Relaxed structures from a DFT study of the etch step (*Si)2SiF2 + HF(g) + H2O(g) → (*Si)SiF3 + *SiH + H2O(g) (HF breaking the Si-Si back bond, with H2O as the proton's relay; once the site has reacted with 1 HF) on Si(100)-(2×1), with one H on each dimer atom

They can include metastable forms and reference structures, such as a clean host or a free molecule. Learned potentials proposed many of the starting structures, and made any amorphous part.

A slab (F3H27OSi56), relaxed in r2SCAN+rVV10 with the first 32 atoms held:
87
Lattice="10.8715 0 0 0 10.8715 0 0 0 25" pbc="T T F"
H 0.806 0.806 6.005
H 6.239 0.804 6
H 1.912 1.912 6.005
H 7.35 1.914 6
H 3.524 3.524 6.005
H 8.957 3.522 6
H 4.63 4.63 6.005
H 10.068 4.632 6
H 0.804 6.239 6
H 6.242 6.242 6.005
H 7.348 7.348 6.005
H 1.914 7.35 6
H 3.522 8.957 6
H 8.959 8.959 6.005
H 4.632 10.068 6
H 10.066 10.066 6.005
Si 0 0 6.928
Si 5.436 0 6.928
Si 2.718 2.718 6.928
Si 8.154 2.718 6.928
Si 0 5.436 6.928
Si 5.436 5.436 6.928
Si 2.718 8.154 6.928
Si 8.154 8.154 6.928
Si 4.077 1.359 8.287
Si 9.513 1.359 8.287
Si 1.359 4.077 8.287
Si 6.795 4.077 8.287
Si 4.077 6.795 8.287
Si 9.513 6.795 8.287
Si 1.359 9.513 8.287
Si 6.795 9.513 8.287
Si 8.127 0.022 9.643
Si 0 2.731 9.644
Si 5.459 2.689 9.644
Si 8.16 5.42 9.638
Si 2.694 5.463 9.643
Si 0.021 8.136 9.64
Si 5.42 8.157 9.647
Si 2.736 10.865 9.646
Si 4.075 4.077 10.912
Si 9.51 9.514 10.918
Si 1.391 1.384 10.967
Si 9.511 4.075 11.031
Si 6.779 6.77 10.961
Si 4.079 9.514 11.048
Si 6.78 1.342 11.088
Si 1.365 6.811 11.078
Si 0.003 0.004 12.233
Si 8.144 8.16 12.241
Si 2.771 2.757 12.305
Si 5.413 5.379 12.286
Si 8.17 2.722 12.428
Si 10.836 5.452 12.424
Si 2.725 8.194 12.466
Si 5.409 10.835 12.482
Si 9.562 1.283 13.695
Si 1.355 4.03 13.692
Si 6.758 4.097 13.729
Si 4.172 6.773 13.71
Si 9.441 6.874 13.71
Si 6.857 9.423 13.748
Si 1.282 9.608 13.741
Si 4.021 1.401 13.773
Si 0.446 2.241 14.92
Si 7.684 5.898 14.925
Si 10.354 8.669 14.934
Si 8.653 10.367 14.935
Si 2.158 0.564 14.953
Si 2.696 5.465 14.96
Si 5.995 7.601 14.968
Si 5.636 2.518 15.066
H 6.678 1.489 15.341
F 1.767 6.515 15.785
F 3.427 4.68 16.145
F 4.797 10.238 16.171
H 0.067 2.625 16.311
H 8.074 5.533 16.319
H 10.703 8.319 16.344
H 8.314 10.737 16.338
H 2.404 0.28 16.392
H 5.168 3.031 16.373
H 5.654 7.861 16.39
H 4.169 9.62 16.556
H 2.683 7.939 16.717
O 3.083 8.664 17.22
H 2.337 9.193 17.519

A slab (F3H27OSi56), relaxed in r2SCAN+rVV10 with the first 32 atoms held:
87
Lattice="10.8715 0 0 0 10.8715 0 0 0 25" pbc="T T F"
H 0.806 0.806 6.005
H 6.239 0.804 6
H 1.912 1.912 6.005
H 7.35 1.914 6
H 3.524 3.524 6.005
H 8.957 3.522 6
H 4.63 4.63 6.005
H 10.068 4.632 6
H 0.804 6.239 6
H 6.242 6.242 6.005
H 7.348 7.348 6.005
H 1.914 7.35 6
H 3.522 8.957 6
H 8.959 8.959 6.005
H 4.632 10.068 6
H 10.066 10.066 6.005
Si 0 0 6.928
Si 5.436 0 6.928
Si 2.718 2.718 6.928
Si 8.154 2.718 6.928
Si 0 5.436 6.928
Si 5.436 5.436 6.928
Si 2.718 8.154 6.928
Si 8.154 8.154 6.928
Si 4.077 1.359 8.287
Si 9.513 1.359 8.287
Si 1.359 4.077 8.287
Si 6.795 4.077 8.287
Si 4.077 6.795 8.287
Si 9.513 6.795 8.287
Si 1.359 9.513 8.287
Si 6.795 9.513 8.287
Si 8.132 0.022 9.642
Si 5.461 2.691 9.644
Si 10.867 2.736 9.646
Si 8.164 5.419 9.641
Si 2.69 5.46 9.644
Si 0.021 8.13 9.644
Si 5.42 8.157 9.642
Si 2.731 10.87 9.643
Si 4.072 4.074 10.912
Si 9.512 9.511 10.918
Si 1.385 1.388 10.964
Si 9.515 4.081 11.047
Si 6.781 6.773 10.953
Si 4.072 9.511 11.035
Si 6.803 1.36 11.083
Si 1.347 6.787 11.087
Si 0.003 0.005 12.231
Si 8.155 8.147 12.241
Si 2.755 2.766 12.305
Si 5.418 5.381 12.274
Si 2.713 8.179 12.441
Si 5.424 10.846 12.438
Si 8.187 2.732 12.458
Si 10.829 5.433 12.477
Si 9.597 1.29 13.719
Si 4.032 1.39 13.72
Si 6.762 4.126 13.738
Si 4.169 6.771 13.683
Si 6.861 9.446 13.703
Si 1.273 9.581 13.715
Si 1.364 4.003 13.757
Si 9.417 6.869 13.753
Si 2.225 0.479 14.931
Si 5.942 7.667 14.937
Si 10.337 8.682 14.937
Si 8.644 10.38 14.921
Si 0.514 2.171 14.978
Si 2.618 5.578 14.957
Si 7.625 5.951 14.97
Si 5.52 2.626 15.052
F 1.648 6.758 15.483
H 6.49 1.658 15.643
H 4.834 3.302 16.181
F 10.434 4.988 16.182
H 2.601 0.091 16.324
H 5.534 8.052 16.321
H 8.273 10.746 16.319
H 0.155 2.465 16.39
F 3.152 5.012 16.372
H 7.924 5.608 16.385
H 10.666 8.372 16.36
H 0.026 5.332 16.959
H 1.006 6.831 17.797
H 1.757 5.523 17.977
O 0.89 5.926 18.108

A slab (F3H27OSi56), relaxed in r2SCAN+rVV10 with the first 32 atoms held:
87
Lattice="10.8715 0 0 0 10.8715 0 0 0 25" pbc="T T F"
H 0.806 0.806 6.005
H 6.239 0.804 6
H 1.912 1.912 6.005
H 7.35 1.914 6
H 3.524 3.524 6.005
H 8.957 3.522 6
H 4.63 4.63 6.005
H 10.068 4.632 6
H 0.804 6.239 6
H 6.242 6.242 6.005
H 7.348 7.348 6.005
H 1.914 7.35 6
H 3.522 8.957 6
H 8.959 8.959 6.005
H 4.632 10.068 6
H 10.066 10.066 6.005
Si 0 0 6.928
Si 5.436 0 6.928
Si 2.718 2.718 6.928
Si 8.154 2.718 6.928
Si 0 5.436 6.928
Si 5.436 5.436 6.928
Si 2.718 8.154 6.928
Si 8.154 8.154 6.928
Si 4.077 1.359 8.287
Si 9.513 1.359 8.287
Si 1.359 4.077 8.287
Si 6.795 4.077 8.287
Si 4.077 6.795 8.287
Si 9.513 6.795 8.287
Si 1.359 9.513 8.287
Si 6.795 9.513 8.287
Si 8.129 0.024 9.643
Si 5.459 2.693 9.646
Si 10.869 2.734 9.645
Si 8.164 5.418 9.642
Si 2.692 5.461 9.646
Si 0.021 8.13 9.64
Si 5.42 8.157 9.644
Si 2.734 10.87 9.64
Si 4.071 4.074 10.92
Si 9.512 9.51 10.913
Si 1.388 1.384 10.964
Si 9.517 4.078 11.043
Si 6.776 6.765 10.957
Si 4.077 9.518 11.034
Si 6.793 1.357 11.087
Si 1.355 6.798 11.083
Si 0.004 0 12.225
Si 8.148 8.151 12.233
Si 2.76 2.755 12.312
Si 5.405 5.387 12.29
Si 8.181 2.732 12.448
Si 2.715 8.201 12.44
Si 10.845 5.432 12.461
Si 5.416 10.846 12.455
Si 9.592 1.285 13.698
Si 1.373 4.007 13.748
Si 6.751 4.113 13.743
Si 4.151 6.796 13.689
Si 9.434 6.874 13.724
Si 6.867 9.441 13.715
Si 1.282 9.6 13.726
Si 4.025 1.393 13.755
Si 7.641 5.944 14.938
Si 10.355 8.676 14.932
Si 8.659 10.374 14.921
Si 2.202 0.506 14.972
Si 0.478 2.195 14.97
Si 2.702 5.499 14.98
Si 5.947 7.661 14.95
Si 5.608 2.536 15.067
H 6.644 1.507 15.378
F 1.704 6.523 15.739
F 3.514 4.813 16.162
H 0.03 2.543 16.343
H 8.007 5.583 16.345
H 5.565 8.028 16.344
H 10.692 8.338 16.344
H 8.303 10.737 16.322
H 2.564 0.111 16.363
H 5.099 3.047 16.358
H 0.285 6.132 17.046
H 9.852 5.362 17.311
O 10.733 5.523 17.663
H 0.873 4.282 17.92
F 1.523 3.592 17.997

A slab (F3H25Si56), relaxed in r2SCAN+rVV10 with the first 32 atoms held:
84
Lattice="10.8715 0 0 0 10.8715 0 0 0 25" pbc="T T F"
H 0.806 0.806 6.005
H 6.239 0.804 6
H 1.912 1.912 6.005
H 7.35 1.914 6
H 3.524 3.524 6.005
H 8.957 3.522 6
H 4.63 4.63 6.005
H 10.068 4.632 6
H 0.804 6.239 6
H 6.242 6.242 6.005
H 7.348 7.348 6.005
H 1.914 7.35 6
H 3.522 8.957 6
H 8.959 8.959 6.005
H 4.632 10.068 6
H 10.066 10.066 6.005
Si 0 0 6.928
Si 5.436 0 6.928
Si 2.718 2.718 6.928
Si 8.154 2.718 6.928
Si 0 5.436 6.928
Si 5.436 5.436 6.928
Si 2.718 8.154 6.928
Si 8.154 8.154 6.928
Si 4.077 1.359 8.287
Si 9.513 1.359 8.287
Si 1.359 4.077 8.287
Si 6.795 4.077 8.287
Si 4.077 6.795 8.287
Si 9.513 6.795 8.287
Si 1.359 9.513 8.287
Si 6.795 9.513 8.287
Si 8.131 0.022 9.64
Si 5.453 2.69 9.644
Si 10.87 2.735 9.65
Si 8.172 5.416 9.623
Si 2.693 5.457 9.645
Si 0.025 8.122 9.641
Si 5.413 8.168 9.641
Si 2.728 0.007 9.664
Si 4.085 4.089 10.924
Si 6.812 6.792 10.911
Si 9.523 9.516 10.905
Si 1.395 1.421 11
Si 9.499 4.068 11.034
Si 6.783 1.348 11.08
Si 1.347 6.777 11.089
Si 4.059 9.499 11.061
Si 5.479 5.406 12.224
Si 8.152 8.167 12.224
Si 0.016 10.863 12.225
Si 8.169 2.713 12.444
Si 2.778 2.812 12.364
Si 10.8 5.43 12.453
Si 2.707 8.144 12.476
Si 5.408 10.845 12.459
Si 9.543 1.229 13.685
Si 6.768 4.127 13.717
Si 4.223 6.745 13.651
Si 9.413 6.882 13.723
Si 6.842 9.422 13.711
Si 1.271 9.569 13.73
Si 4.03 1.401 13.763
Si 1.273 3.994 13.776
H 3.548 5.679 14.446
Si 2.201 0.48 14.946
Si 0.43 2.113 14.928
Si 5.952 7.635 14.948
Si 10.333 8.673 14.948
Si 8.614 10.348 14.924
Si 7.654 5.933 14.956
Si 5.443 2.742 15.074
Si 1.546 5.245 15.722
F 1.843 6.808 15.663
H 6.359 1.861 15.855
H 4.657 3.558 16.036
H 2.547 0.113 16.349
H 0.063 2.469 16.328
H 8.037 5.568 16.349
H 5.535 8.021 16.326
H 8.252 10.748 16.316
F 0.103 5.204 16.389
H 10.654 8.332 16.36
F 2.544 4.651 16.794

A slab (F3H25Si56), relaxed in r2SCAN+rVV10 with the first 32 atoms held:
84
Lattice="10.8715 0 0 0 10.8715 0 0 0 25" pbc="T T F"
H 0.806 0.806 6.006
H 6.239 0.804 6
H 1.912 1.912 6.006
H 7.35 1.914 6
H 3.524 3.524 6.006
H 8.957 3.522 6
H 4.63 4.63 6.006
H 10.068 4.632 6
H 0.804 6.239 6
H 6.242 6.242 6.006
H 7.348 7.348 6.006
H 1.914 7.35 6
H 3.522 8.957 6
H 8.959 8.959 6.006
H 4.632 10.068 6
H 10.066 10.066 6.006
Si 0 0 6.928
Si 5.436 0 6.928
Si 2.718 2.718 6.928
Si 8.154 2.718 6.928
Si 0 5.436 6.928
Si 5.436 5.436 6.928
Si 2.718 8.154 6.928
Si 8.154 8.154 6.928
Si 4.077 1.359 8.287
Si 9.513 1.359 8.287
Si 1.359 4.077 8.287
Si 6.795 4.077 8.287
Si 4.077 6.795 8.287
Si 9.513 6.795 8.287
Si 1.359 9.513 8.287
Si 6.795 9.513 8.287
Si 8.13 0.023 9.64
Si -0.001 2.734 9.649
Si 5.453 2.69 9.646
Si 8.174 5.415 9.622
Si 2.692 5.458 9.645
Si 0.026 8.123 9.641
Si 5.413 8.168 9.641
Si 2.729 0.007 9.664
Si 4.085 4.09 10.924
Si 6.814 6.792 10.91
Si 9.525 9.518 10.904
Si 1.397 1.422 11
Si 9.499 4.067 11.035
Si 6.784 1.348 11.08
Si 1.349 6.777 11.09
Si 4.058 9.498 11.061
Si 5.478 5.409 12.222
Si 8.156 8.166 12.222
Si 0.017 10.865 12.226
Si 8.17 2.714 12.444
Si 2.779 2.812 12.367
Si 10.803 5.428 12.454
Si 2.708 8.145 12.476
Si 5.408 10.845 12.458
Si 4.224 6.747 13.65
Si 9.542 1.23 13.685
Si 6.767 4.129 13.714
Si 9.416 6.882 13.722
Si 6.842 9.421 13.707
Si 1.272 9.57 13.729
Si 4.031 1.401 13.763
Si 1.275 3.993 13.78
H 3.55 5.679 14.442
Si 2.202 0.48 14.945
Si 0.431 2.111 14.929
Si 5.955 7.634 14.947
Si 10.334 8.673 14.947
Si 8.616 10.346 14.92
Si 7.656 5.933 14.953
Si 5.444 2.742 15.071
F 1.839 6.818 15.642
Si 1.554 5.254 15.72
H 6.364 1.863 15.851
H 4.654 3.553 16.035
H 2.55 0.112 16.348
H 0.064 2.47 16.329
H 8.04 5.562 16.344
H 5.542 8.023 16.326
H 8.248 10.749 16.309
F 0.116 5.209 16.4
H 10.658 8.333 16.358
F 2.562 4.677 16.792
